Relaxed structures from a DFT study of Se on Si's site at the double Shockley stacking fault (6,2) on (0001) in SiC (P63mc); 4H polytype

They can include metastable forms, forms that only their symmetry keeps from distorting, and reference structures, such as a clean host or a free molecule. Many lattices were held, and may come from another functional. Learned potentials proposed many of the starting structures, and made any amorphous part.

A periodic cell with the fault and a point defect at one site (144 C, 1 Se and 143 Si atoms), relaxed in r2SCAN:
288
Lattice="9.2277 -5.3276 0 0 10.6552 0 -1.538 0.8879 30.1994" pbc="T T T"
Si 4.617 -2.665 0.006
Si 7.693 -2.665 0.006
Si 0.003 -0.002 0.006
Si 3.079 -0.001 0.007
Si 6.155 -0.001 0.006
Si 1.541 2.662 0.006
Si 4.617 2.663 0.006
Si 7.693 2.662 0.006
Si 0.003 5.326 0.006
Si 3.079 5.326 0.006
Si 6.155 5.326 0.006
Si 1.541 7.99 0.007
C 4.622 -2.668 1.892
C 7.698 -2.668 1.892
C 0.008 -0.004 1.892
C 3.084 -0.004 1.892
C 6.16 -0.003 1.892
C 1.546 2.66 1.892
C 4.622 2.66 1.892
C 7.698 2.66 1.892
C 0.008 5.324 1.892
C 3.084 5.324 1.892
C 6.16 5.324 1.892
C 1.546 7.988 1.892
Si 7.698 -4.444 2.523
Si 3.084 -1.78 2.523
Si 6.16 -1.78 2.523
Si 1.546 0.884 2.524
Si 4.623 0.884 2.523
Si 7.699 0.884 2.523
Si 0.008 3.548 2.523
Si 3.084 3.548 2.523
Si 6.161 3.548 2.523
Si 1.547 6.211 2.523
Si 4.622 6.211 2.523
Si 0.008 8.875 2.523
C 7.701 -4.446 4.415
C 3.088 -1.782 4.415
C 6.164 -1.782 4.414
C 1.55 0.882 4.415
C 4.626 0.883 4.415
C 7.703 0.883 4.415
C 0.012 3.546 4.415
C 3.088 3.546 4.415
C 6.164 3.546 4.415
C 1.55 6.209 4.415
C 4.626 6.209 4.415
C 0.012 8.874 4.415
Si 4.626 -2.671 5.037
Si 7.702 -2.67 5.038
Si 0.012 -0.006 5.039
Si 3.089 -0.006 5.038
Si 6.165 -0.005 5.037
Si 1.55 2.658 5.039
Si 4.626 2.658 5.039
Si 7.702 2.658 5.04
Si 0.013 5.322 5.039
Si 3.088 5.321 5.04
Si 6.164 5.321 5.039
Si 1.55 7.985 5.039
C 7.705 -2.671 6.924
C 0.015 -0.008 6.924
C 3.093 -0.009 6.923
C 6.17 -0.007 6.921
C 1.553 2.656 6.924
C 4.629 2.657 6.924
C 7.705 2.656 6.926
C 0.016 5.32 6.926
C 3.091 5.319 6.926
C 6.167 5.319 6.926
C 1.553 7.983 6.924
C 4.629 7.981 6.921
Si 4.635 -0.899 7.548
Si 6.168 -3.561 7.555
Si 1.554 -0.897 7.554
Si 7.706 -0.896 7.555
Si 0.016 1.768 7.555
Si 3.092 1.768 7.554
Si 6.167 1.768 7.556
Si 1.554 4.432 7.557
Si 4.63 4.432 7.558
Si 7.706 4.432 7.557
Si 0.016 7.096 7.558
Si 3.091 7.096 7.556
C 6.172 -3.564 9.448
C 1.558 -0.898 9.444
C 4.645 -0.905 9.431
C 7.711 -0.898 9.448
C 0.018 1.766 9.448
C 3.096 1.765 9.444
C 6.169 1.766 9.449
C 3.094 7.094 9.449
C 1.556 4.429 9.451
C 4.631 4.43 9.452
C 7.709 4.431 9.451
C 0.018 7.095 9.452
Si 4.634 -2.675 10.07
Si 7.708 -2.673 10.068
Si 0.022 -0.009 10.072
Si 3.11 -0.019 10.05
Si 6.173 -0.011 10.07
Si 1.558 2.651 10.072
Si 4.631 2.653 10.076
Si 7.707 2.654 10.076
Si 0.019 5.319 10.072
Si 3.094 5.319 10.076
Si 6.169 5.317 10.073
Si 1.557 7.984 10.076
C 3.125 -0.028 11.91
C 7.705 -2.672 11.964
C 0.023 -0.006 11.964
C 6.177 -0.011 11.957
C 1.555 2.648 11.964
C 4.63 2.653 11.964
C 7.707 2.655 11.963
C 0.018 5.32 11.966
C 3.092 5.317 11.963
C 6.167 5.316 11.967
C 1.555 7.984 11.964
C 4.636 7.975 11.957
Si 7.707 -4.449 12.558
Si 3.103 -1.787 12.585
Si 6.159 -1.78 12.59
Si 1.604 0.851 12.559
Si 4.637 0.87 12.586
Si 7.705 0.883 12.592
Si 0.017 3.542 12.557
Si 3.088 3.54 12.592
Si 6.168 3.54 12.59
Si 1.556 6.209 12.59
Si 4.627 6.206 12.592
Si 0.016 8.874 12.592
C 1.814 0.729 14.354
C 6.145 -1.773 14.477
C 4.673 0.884 14.476
C 7.702 0.905 14.481
C 3.076 3.537 14.478
C -0.045 3.649 14.472
C 6.157 3.555 14.478
C 1.538 6.209 14.478
C 4.606 6.196 14.482
C 7.584 6.205 14.473
C 3.107 8.83 14.475
C 0.012 8.886 14.478
Si 4.613 -0.887 15.1
Si 7.639 -0.851 15.128
Si 3.127 1.749 15.082
Si 6.169 1.78 15.11
Si 4.613 4.43 15.11
Si 7.695 4.408 15.116
Si 1.569 4.452 15.116
Si 0.008 7.108 15.109
Si 3.079 7.084 15.11
Si 6.095 7.128 15.127
Si 1.586 9.737 15.083
Se -0.107 1.834 15.175
C 1.526 -0.877 16.982
C 4.599 -0.881 16.995
C 7.665 -0.867 17.007
C 3.059 1.779 16.983
C 6.141 1.786 16.997
C 1.524 4.442 16.996
C 4.603 4.443 16.995
C 7.678 4.448 16.997
C -0.009 7.109 16.995
C 3.06 7.105 16.997
C 6.12 7.112 17.008
C -0.07 1.814 17.12
Si 3.059 0.008 17.62
Si 6.129 0.018 17.631
Si 1.551 2.682 17.641
Si 4.602 2.67 17.618
Si 7.678 2.664 17.627
Si -0.019 5.338 17.629
Si 3.069 5.335 17.625
Si 6.131 5.335 17.629
Si 1.526 7.998 17.618
Si 4.584 8 17.633
Si -0.01 10.632 17.639
Si 7.618 -2.623 17.66
C 7.655 -2.646 19.535
C -0.016 0.01 19.515
C 3.06 0.007 19.509
C 6.131 0.01 19.517
C 1.519 2.669 19.515
C 4.597 2.67 19.508
C 7.676 2.671 19.511
C -0.015 5.334 19.512
C 3.06 5.333 19.511
C 6.137 5.334 19.512
C 1.522 8 19.508
C 4.593 8.001 19.517
Si 1.527 0.892 20.138
Si 4.595 0.895 20.14
Si 7.674 0.894 20.137
Si -0.021 3.562 20.141
Si 3.063 3.559 20.141
Si 6.136 3.557 20.136
Si 1.523 6.223 20.137
Si 4.598 6.223 20.137
Si 7.668 6.225 20.143
Si -0.015 8.883 20.141
Si 3.059 8.888 20.139
Si 6.121 -1.761 20.156
C 6.132 -1.767 22.036
C 1.524 0.894 22.024
C 4.598 0.895 22.026
C 7.676 0.893 22.024
C -0.015 3.558 22.026
C 3.062 3.557 22.025
C 6.138 3.557 22.023
C 1.525 6.222 22.023
C 4.6 6.221 22.024
C 7.675 6.222 22.026
C -0.014 8.885 22.025
C 3.06 8.886 22.026
Si 4.597 -0.88 22.66
Si 7.675 -0.882 22.658
Si -0.014 1.781 22.657
Si 3.062 1.782 22.657
Si 6.138 1.781 22.656
Si 1.525 4.446 22.655
Si 4.601 4.445 22.655
Si 7.676 4.445 22.655
Si -0.013 7.108 22.655
Si 3.063 7.109 22.656
Si 6.138 7.11 22.658
Si 1.524 9.773 22.657
C 7.681 -0.884 24.55
C -0.009 1.779 24.548
C 3.066 1.78 24.549
C 6.143 1.779 24.548
C 1.529 4.443 24.547
C 4.605 4.443 24.548
C 7.681 4.442 24.547
C -0.009 7.107 24.548
C 3.067 7.107 24.548
C 6.143 7.107 24.549
C 1.528 9.771 24.549
C 4.603 -0.883 24.551
Si 6.143 -1.773 25.173
Si 1.53 0.891 25.173
Si 4.605 0.891 25.173
Si 7.682 0.891 25.173
Si -0.008 3.555 25.172
Si 3.068 3.555 25.172
Si 6.144 3.554 25.172
Si 1.53 6.219 25.172
Si 4.606 6.218 25.173
Si 7.682 6.218 25.172
Si -0.008 8.882 25.172
Si 3.067 8.883 25.174
C 7.687 -4.439 27.058
C 6.149 -1.775 27.059
C 1.535 0.889 27.059
C 4.611 0.89 27.059
C 7.687 0.889 27.059
C -0.003 3.553 27.058
C 3.073 3.553 27.058
C 6.149 3.553 27.058
C 1.535 6.217 27.058
C 4.611 6.217 27.059
C -0.003 8.88 27.058
C 3.072 8.88 27.059
Si 4.611 -2.663 27.69
Si 7.687 -2.663 27.69
Si -0.002 0.001 27.69
Si 3.074 0.001 27.69
Si 6.149 0.001 27.69
Si 1.536 2.665 27.69
Si 4.611 2.665 27.69
Si 7.687 2.664 27.69
Si -0.002 5.328 27.69
Si 3.073 5.328 27.69
Si 6.15 5.328 27.69
Si 1.535 7.992 27.69
C 4.616 -2.665 29.582
C 7.692 -2.665 29.582
C 0.003 -0.001 29.582
C 3.078 -0.001 29.582
C 6.154 -0.001 29.582
C 1.541 2.663 29.582
C 4.616 2.663 29.582
C 7.692 2.663 29.582
C 0.002 5.326 29.582
C 3.078 5.327 29.582
C 6.154 5.327 29.582
C 1.54 7.99 29.582

A periodic cell with the fault and a point defect at one site (144 C, 1 Se and 143 Si atoms), relaxed in r2SCAN:
288
Lattice="9.2277 -5.3276 0 0 10.6552 0 -1.538 0.8879 30.1994" pbc="T T T"
Si 7.691 -2.666 0.008
Si 3.077 -0.002 0.008
Si 6.153 -0.002 0.008
Si 1.539 2.662 0.008
Si 4.615 2.662 0.008
Si 7.69 2.662 0.008
Si 0.001 5.326 0.008
Si 3.077 5.326 0.008
Si 6.153 5.326 0.008
Si 1.539 7.99 0.008
Si 4.615 7.99 0.008
Si 0.001 10.653 0.008
C 7.691 -2.666 1.893
C 3.077 -0.002 1.893
C 6.153 -0.002 1.893
C 1.539 2.662 1.893
C 4.615 2.662 1.893
C 7.691 2.662 1.893
C 0.001 5.325 1.893
C 3.077 5.325 1.893
C 6.153 5.325 1.893
C 1.539 7.989 1.893
C 4.615 7.989 1.893
C 0.001 10.653 1.893
Si 6.153 -1.778 2.524
Si 1.539 0.886 2.524
Si 4.615 0.886 2.524
Si 7.691 0.886 2.524
Si 0.001 3.55 2.524
Si 3.077 3.55 2.524
Si 6.153 3.55 2.524
Si 1.539 6.213 2.524
Si 4.615 6.213 2.524
Si 7.691 6.213 2.524
Si 0.001 8.877 2.524
Si 3.077 8.877 2.524
C 6.153 -1.778 4.416
C 1.539 0.886 4.416
C 4.615 0.886 4.415
C 7.691 0.886 4.416
C 0.001 3.55 4.416
C 3.077 3.55 4.415
C 6.153 3.55 4.415
C 1.539 6.214 4.415
C 4.615 6.213 4.416
C 7.691 6.213 4.416
C 0.001 8.877 4.415
C 3.077 8.877 4.415
Si 7.691 -2.666 5.039
Si 3.077 -0.002 5.039
Si 6.153 -0.002 5.039
Si 1.539 2.662 5.039
Si 4.615 2.662 5.039
Si 7.69 2.662 5.039
Si 0.001 5.326 5.04
Si 3.076 5.326 5.039
Si 6.152 5.326 5.039
Si 1.539 7.989 5.039
Si 4.615 7.989 5.039
Si 0.001 10.653 5.039
C 7.69 -2.665 6.924
C 3.077 -0.002 6.924
C 6.152 -0.001 6.924
C 1.538 2.662 6.924
C 4.614 2.662 6.924
C 7.689 2.663 6.924
C 0 5.327 6.925
C 3.075 5.326 6.924
C 6.151 5.326 6.925
C 1.538 7.99 6.924
C 4.614 7.989 6.924
C 0 10.653 6.924
Si 4.615 -0.89 7.556
Si 7.689 -0.889 7.555
Si 0 1.774 7.555
Si 3.077 1.773 7.555
Si 6.152 1.775 7.557
Si 1.538 4.438 7.556
Si 4.612 4.437 7.555
Si 7.69 4.438 7.556
Si 0 7.104 7.555
Si 3.076 7.102 7.556
Si 6.151 7.102 7.555
Si 1.539 9.765 7.555
C 4.616 -0.891 9.447
C 7.69 -0.889 9.448
C 0.001 1.774 9.447
C 3.078 1.773 9.446
C 6.152 1.775 9.449
C 1.537 4.438 9.448
C 4.61 4.436 9.446
C 7.689 4.44 9.448
C 0 7.106 9.446
C 3.075 7.101 9.449
C 6.151 7.102 9.448
C 1.54 9.765 9.446
Si 7.69 -2.666 10.068
Si 0.005 -0.003 10.069
Si 3.079 -0.003 10.073
Si 6.152 -0.001 10.074
Si 1.541 2.658 10.069
Si 4.613 2.661 10.075
Si 7.689 2.664 10.074
Si -0.002 5.332 10.066
Si 3.074 5.326 10.074
Si 6.146 5.324 10.066
Si 1.539 7.991 10.075
Si 4.613 7.99 10.074
C 7.693 -2.667 11.963
C 0.006 -0.004 11.955
C 3.079 -0.003 11.954
C 6.153 -0.001 11.96
C 1.543 2.658 11.955
C 4.612 2.661 11.962
C 7.689 2.665 11.961
C -0.004 5.339 11.951
C 3.073 5.325 11.962
C 6.139 5.323 11.952
C 1.538 7.992 11.962
C 4.613 7.989 11.96
Si 0.016 3.56 12.538
Si 7.689 6.195 12.538
Si 3.077 -1.774 12.592
Si 6.146 -1.774 12.586
Si 1.54 0.885 12.603
Si 4.611 0.883 12.592
Si 7.685 0.891 12.591
Si 3.075 3.549 12.591
Si 6.149 3.549 12.589
Si 1.538 6.217 12.588
Si 4.607 6.216 12.591
Si 0 8.879 12.591
C 0.026 3.696 14.41
C 7.577 6.118 14.41
C 6.143 -1.773 14.468
C 1.587 0.858 14.459
C 4.619 0.888 14.481
C 7.682 0.903 14.48
C 3.083 3.547 14.479
C 6.142 3.545 14.479
C 1.538 6.225 14.479
C 4.596 6.212 14.48
C 0.006 8.874 14.479
C 3.077 8.873 14.481
Si 1.539 -0.877 15.102
Si 4.606 -0.885 15.101
Si 7.66 -0.869 15.118
Si 3.066 1.766 15.102
Si 6.143 1.775 15.108
Si 4.614 4.438 15.109
Si 7.691 4.385 15.106
Si 1.585 4.464 15.106
Si 0.001 7.102 15.109
Si 3.071 7.109 15.108
Si 6.119 7.117 15.118
Se -0.387 1.998 15.268
C 4.618 -0.892 16.995
C 7.695 -0.878 17.005
C 3.087 1.771 16.996
C 6.155 1.775 16.997
C 1.542 4.432 16.994
C 4.618 4.435 16.997
C 7.697 4.437 16.994
C 0.004 7.1 16.996
C 3.077 7.098 16.997
C 6.145 7.092 17.005
C 1.546 9.757 16.996
C 0.031 1.756 17.16
Si 7.663 -2.65 17.638
Si 3.078 -0.003 17.623
Si 6.152 0.003 17.629
Si 4.621 2.661 17.622
Si 7.693 2.654 17.626
Si 0.002 5.329 17.629
Si 3.085 5.327 17.626
Si 6.15 5.322 17.629
Si 1.543 7.984 17.622
Si 4.61 7.987 17.629
Si 1.588 2.668 17.652
Si 0.02 10.607 17.652
C 4.613 -2.664 19.516
C 7.681 -2.66 19.528
C 3.076 -0.002 19.513
C 6.15 -0.002 19.516
C 1.544 2.667 19.529
C 4.616 2.662 19.513
C 7.691 2.659 19.513
C 0.003 5.325 19.514
C 3.079 5.326 19.513
C 6.155 5.324 19.514
C 1.538 7.988 19.513
C -0.002 10.646 19.529
Si 6.147 -1.775 20.149
Si 1.54 0.885 20.143
Si 4.613 0.886 20.141
Si 7.69 0.883 20.139
Si 6.154 3.549 20.141
Si -0.002 3.552 20.145
Si 3.083 3.554 20.148
Si 1.54 6.212 20.141
Si 4.616 6.215 20.139
Si 7.687 6.214 20.145
Si 0 8.87 20.148
Si 3.075 8.878 20.141
C 6.149 -1.776 22.033
C 1.539 0.886 22.029
C 4.614 0.887 22.028
C 7.69 0.885 22.026
C 6.153 3.549 22.027
C 0 3.55 22.03
C 3.079 3.551 22.031
C 1.539 6.213 22.027
C 4.615 6.214 22.026
C 7.69 6.213 22.03
C 0.001 8.874 22.032
C 3.075 8.878 22.027
Si 4.612 -0.889 22.66
Si 7.689 -0.89 22.66
Si 0 1.774 22.659
Si 3.077 1.774 22.66
Si 6.152 1.774 22.658
Si 1.539 4.438 22.659
Si 4.616 4.439 22.66
Si 7.69 4.437 22.659
Si 0.001 7.099 22.66
Si 3.077 7.102 22.658
Si 6.152 7.102 22.66
Si 1.538 9.765 22.66
C 4.613 -0.889 24.552
C 7.69 -0.889 24.551
C 0 1.774 24.551
C 3.076 1.774 24.551
C 6.152 1.774 24.55
C 1.539 4.438 24.551
C 4.615 4.438 24.551
C 7.69 4.438 24.551
C 0.001 7.101 24.552
C 3.077 7.102 24.55
C 6.152 7.102 24.551
C 1.538 9.766 24.551
Si 6.152 -1.777 25.175
Si 1.538 0.886 25.175
Si 4.614 0.886 25.175
Si 7.69 0.886 25.175
Si 0.001 3.55 25.175
Si 6.153 3.55 25.175
Si 3.077 3.55 25.175
Si 1.539 6.213 25.175
Si 4.615 6.214 25.175
Si 7.69 6.214 25.175
Si 0 8.877 25.175
Si 3.076 8.878 25.175
C 6.152 -1.777 27.061
C 1.538 0.886 27.061
C 4.614 0.887 27.061
C 7.69 0.886 27.061
C 0.001 3.55 27.06
C 3.076 3.55 27.061
C 6.152 3.55 27.061
C 1.539 6.214 27.061
C 4.614 6.214 27.061
C 7.69 6.214 27.06
C 0 8.878 27.061
C 3.076 8.878 27.061
Si 7.69 -2.665 27.691
Si 3.076 -0.002 27.692
Si 6.152 -0.002 27.692
Si 1.538 2.662 27.692
Si 4.614 2.662 27.692
Si 7.69 2.662 27.692
Si 0.001 5.326 27.692
Si 3.076 5.326 27.692
Si 6.152 5.326 27.692
Si 1.538 7.99 27.692
Si 4.614 7.99 27.692
Si 0 10.654 27.692
C 7.691 -2.666 29.583
C 3.077 -0.002 29.583
C 6.153 -0.002 29.583
C 1.539 2.662 29.583
C 4.615 2.662 29.583
C 7.69 2.662 29.583
C 0.001 5.326 29.583
C 3.077 5.326 29.583
C 6.153 5.326 29.583
C 1.539 7.99 29.583
C 4.615 7.99 29.583
C 0.001 10.653 29.583

A periodic cell with the fault and a point defect at one site (144 C, 1 Se and 143 Si atoms), relaxed in r2SCAN:
288
Lattice="9.2277 -5.3276 0 0 10.6552 0 -1.538 0.8879 30.1994" pbc="T T T"
Si 4.614 -2.664 0.006
Si 7.69 -2.664 0.006
Si 0.001 0 0.006
Si 3.076 0 0.006
Si 6.152 0 0.006
Si 1.538 2.663 0.006
Si 4.614 2.663 0.006
Si 7.69 2.664 0.006
Si 0.001 5.327 0.006
Si 3.076 5.327 0.006
Si 6.152 5.327 0.006
Si 1.538 7.991 0.006
C 4.615 -2.664 1.892
C 7.691 -2.664 1.892
C 0.001 0 1.892
C 3.077 0 1.892
C 6.153 -0.001 1.891
C 1.539 2.663 1.892
C 4.615 2.663 1.892
C 7.691 2.663 1.892
C 0.001 5.327 1.892
C 3.077 5.327 1.891
C 6.153 5.327 1.892
C 1.539 7.991 1.892
Si 7.691 -4.44 2.523
Si 3.077 -1.776 2.523
Si 6.153 -1.776 2.522
Si 1.539 0.887 2.523
Si 4.615 0.887 2.522
Si 7.691 0.888 2.522
Si 0.001 3.551 2.523
Si 3.077 3.551 2.522
Si 6.153 3.551 2.522
Si 1.539 6.215 2.522
Si 4.615 6.215 2.522
Si 0.001 8.879 2.523
C 7.69 -4.44 4.414
C 3.077 -1.776 4.414
C 6.152 -1.776 4.414
C 1.539 0.888 4.414
C 4.614 0.888 4.414
C 7.69 0.888 4.413
C 0.001 3.551 4.414
C 3.077 3.552 4.414
C 6.152 3.551 4.414
C 1.539 6.215 4.413
C 4.615 6.215 4.414
C 0.001 8.879 4.414
Si 4.614 -2.664 5.037
Si 7.69 -2.664 5.038
Si 0.001 0 5.038
Si 3.077 0 5.038
Si 6.152 0 5.037
Si 1.539 2.664 5.038
Si 4.614 2.663 5.037
Si 7.69 2.663 5.038
Si 0.001 5.328 5.037
Si 3.076 5.328 5.037
Si 6.152 5.327 5.038
Si 1.539 7.991 5.038
C 4.614 -2.664 6.922
C 7.689 -2.663 6.923
C 0 0 6.923
C 3.076 0 6.923
C 6.152 0.001 6.922
C 1.538 2.665 6.923
C 4.613 2.664 6.922
C 7.689 2.664 6.923
C 0 5.329 6.922
C 3.075 5.328 6.922
C 6.151 5.327 6.923
C 1.538 7.992 6.923
Si 6.152 -3.552 7.554
Si 1.538 -0.888 7.553
Si 4.615 -0.889 7.553
Si 7.69 -0.886 7.553
Si 0 1.777 7.553
Si 3.076 1.776 7.554
Si 6.151 1.776 7.554
Si 1.537 4.441 7.554
Si 4.612 4.439 7.553
Si 7.689 4.439 7.553
Si 0 7.105 7.554
Si 3.076 7.104 7.555
C 6.152 -3.553 9.446
C 1.538 -0.888 9.446
C 4.617 -0.89 9.444
C 7.69 -0.885 9.444
C 0 1.777 9.445
C 3.075 1.775 9.446
C 6.151 1.776 9.447
C 1.537 4.443 9.444
C 4.61 4.438 9.444
C 7.689 4.44 9.446
C 0 7.106 9.445
C 3.076 7.104 9.447
Si 4.615 -2.665 10.072
Si 7.691 -2.659 10.067
Si 0 0.001 10.065
Si 3.08 -0.004 10.064
Si 6.153 0 10.073
Si 1.536 2.669 10.067
Si 4.613 2.663 10.072
Si 7.689 2.664 10.072
Si -0.001 5.331 10.072
Si 3.074 5.328 10.073
Si 6.147 5.323 10.064
Si 1.538 7.991 10.072
C 3.085 -0.01 11.949
C 6.143 5.318 11.949
C 7.691 -2.658 11.953
C 0 0.003 11.96
C 6.154 -0.001 11.96
C 1.537 2.67 11.954
C 4.611 2.661 11.96
C 7.688 2.664 11.958
C 0 5.33 11.952
C 3.074 5.327 11.961
C 1.539 7.991 11.959
C 4.616 7.989 11.96
Si 1.555 0.896 12.536
Si 7.673 6.224 12.536
Si 6.153 -1.777 12.589
Si 4.617 0.886 12.586
Si 7.693 0.887 12.59
Si 6.15 3.545 12.589
Si 0 3.554 12.601
Si 3.074 3.551 12.589
Si 1.534 6.214 12.59
Si 4.611 6.213 12.587
Si 0 8.872 12.584
Si 3.078 8.872 12.589
C 1.678 0.837 14.408
C 7.551 6.165 14.407
C 6.152 -1.769 14.477
C 4.624 0.881 14.477
C 7.686 0.89 14.479
C 6.142 3.536 14.478
C 0 3.608 14.457
C 3.077 3.558 14.477
C 1.542 6.218 14.479
C 4.605 6.209 14.477
C 0.001 8.869 14.466
C 3.087 8.864 14.478
Si 6.107 -3.525 15.104
Si 4.615 -0.888 15.107
Si 7.701 -0.894 15.101
Si 3.122 1.802 15.104
Si 6.156 1.768 15.106
Si 1.527 4.434 15.1
Si 4.614 4.439 15.107
Si 7.687 4.403 15.116
Si 0 7.094 15.099
Si 3.072 7.095 15.106
Si 1.541 9.73 15.116
Se 0.001 1.33 15.265
C 6.155 -3.547 16.993
C 1.551 -0.891 17.003
C 4.615 -0.885 16.995
C 7.687 -0.879 16.994
C 3.074 1.78 16.993
C 6.15 1.777 16.995
C 1.542 4.449 16.994
C 4.614 4.443 16.995
C 7.679 4.437 17.003
C 0.001 7.106 16.993
C 3.079 7.104 16.995
C 0.001 1.81 17.16
Si 4.609 -2.658 17.624
Si 3.08 -0.001 17.627
Si 6.15 0.005 17.62
Si 4.62 2.669 17.624
Si 7.687 2.66 17.627
Si 0 5.328 17.622
Si 3.079 5.333 17.62
Si 6.149 5.326 17.627
Si 1.543 7.988 17.627
Si 0.001 10.622 17.636
Si 7.66 -2.625 17.65
Si 1.569 2.702 17.651
C 4.613 -2.662 19.511
C 7.683 -2.663 19.527
C 3.077 0.002 19.513
C 6.151 0 19.511
C 1.546 2.665 19.528
C 4.616 2.665 19.511
C 7.691 2.662 19.514
C 0 5.327 19.511
C 3.078 5.328 19.511
C 6.152 5.33 19.512
C 1.538 7.989 19.514
C 0.001 10.644 19.526
Si 3.075 -1.775 20.137
Si 6.145 -1.773 20.147
Si 1.539 0.884 20.143
Si 4.614 0.89 20.139
Si 7.69 0.887 20.139
Si 0 3.554 20.141
Si 3.083 3.555 20.147
Si 6.154 3.553 20.137
Si 1.538 6.214 20.139
Si 4.614 6.217 20.139
Si 7.689 6.212 20.143
Si 0.001 8.873 20.148
C 7.689 -4.44 22.028
C 3.075 -1.775 22.025
C 6.149 -1.774 22.03
C 1.538 0.888 22.028
C 4.614 0.889 22.025
C 7.689 0.887 22.025
C 0 3.552 22.027
C 3.078 3.554 22.03
C 6.152 3.553 22.025
C 1.538 6.215 22.026
C 4.614 6.217 22.025
C 0 8.876 22.031
Si 6.151 -3.551 22.658
Si 1.537 -0.888 22.658
Si 4.612 -0.886 22.658
Si 7.689 -0.887 22.658
Si 0 1.776 22.657
Si 3.076 1.777 22.658
Si 6.152 1.777 22.656
Si 1.538 4.44 22.658
Si 4.616 4.442 22.658
Si 7.69 4.439 22.658
Si 0 7.101 22.659
Si 3.076 7.104 22.656
C 6.151 -3.551 24.549
C 1.538 -0.888 24.55
C 4.613 -0.887 24.55
C 7.689 -0.888 24.549
C 0 1.776 24.549
C 3.076 1.777 24.55
C 6.152 1.776 24.549
C 1.538 4.44 24.55
C 4.615 4.441 24.55
C 7.69 4.44 24.55
C 3.076 7.104 24.549
C 0 7.102 24.55
Si 7.69 -4.439 25.173
Si 3.076 -1.776 25.174
Si 6.151 -1.775 25.173
Si 1.538 0.888 25.173
Si 4.614 0.889 25.174
Si 7.69 0.888 25.174
Si 0 3.552 25.173
Si 3.076 3.552 25.173
Si 6.152 3.552 25.174
Si 1.538 6.215 25.174
Si 4.614 6.216 25.173
Si 0 8.879 25.173
C 7.69 -4.44 27.059
C 3.076 -1.776 27.059
C 6.152 -1.776 27.059
C 1.538 0.888 27.059
C 4.614 0.888 27.059
C 7.69 0.888 27.059
C 0 3.552 27.059
C 3.076 3.552 27.059
C 6.152 3.552 27.059
C 1.538 6.215 27.059
C 4.614 6.216 27.059
C 0 8.879 27.059
Si 4.614 -2.664 27.69
Si 7.69 -2.664 27.69
Si 0 0 27.69
Si 3.076 0 27.69
Si 6.152 0 27.69
Si 1.538 2.664 27.69
Si 4.614 2.664 27.69
Si 7.69 2.664 27.69
Si 0 5.327 27.69
Si 3.076 5.328 27.69
Si 6.152 5.328 27.69
Si 1.538 7.991 27.69
C 4.614 -2.664 29.582
C 7.69 -2.664 29.582
C 0.001 0 29.582
C 3.076 0 29.582
C 6.152 0 29.582
C 1.539 2.663 29.581
C 4.614 2.664 29.582
C 7.69 2.663 29.582
C 0 5.327 29.582
C 3.076 5.327 29.582
C 6.152 5.327 29.582
C 1.538 7.991 29.582
